Relaxed crystal structures

La2NiGaSn5 (Amm2), relaxed in r2SCAN:
{"group": "Amm2", "cell": {"a": 4.411, "b": 4.421, "c": 23.927}, "sites": [["La", "2a", 0, 0, 0], ["La", "2a", 0, 0, 0.3314], ["Ni", "2b", 0.5, 0, 0.556], ["Ga", "2a", 0, 0, 0.6037], ["Sn", "2a", 0, 0, 0.7181], ["Sn", "2b", 0.5, 0, 0.108], ["Sn", "2b", 0.5, 0, 0.2268], ["Sn", "2b", 0.5, 0, 0.4512], ["Sn", "2b", 0.5, 0, 0.875]]}

Sc2NiGaGe5 (Amm2), relaxed in r2SCAN:
{"group": "Amm2", "cell": {"a": 3.908, "b": 3.861, "c": 20.948}, "sites": [["Sc", "2a", 0, 0, 0], ["Sc", "2a", 0, 0, 0.3378], ["Ni", "2b", 0.5, 0, 0.5552], ["Ga", "2a", 0, 0, 0.6176], ["Ge", "2a", 0, 0, 0.7357], ["Ge", "2b", 0.5, 0, 0.1139], ["Ge", "2b", 0.5, 0, 0.2351], ["Ge", "2b", 0.5, 0, 0.4491], ["Ge", "2b", 0.5, 0, 0.8735]]}

Sc2NiGaSi5 (Amm2), relaxed in r2SCAN:
{"group": "Amm2", "cell": {"a": 3.8, "b": 3.744, "c": 20.446}, "sites": [["Sc", "2a", 0, 0, 0], ["Sc", "2a", 0, 0, 0.3407], ["Ni", "2b", 0.5, 0, 0.5564], ["Ga", "2a", 0, 0, 0.6228], ["Si", "2a", 0, 0, 0.7407], ["Si", "2b", 0.5, 0, 0.1158], ["Si", "2b", 0.5, 0, 0.2347], ["Si", "2b", 0.5, 0, 0.4503], ["Si", "2b", 0.5, 0, 0.8803]]}
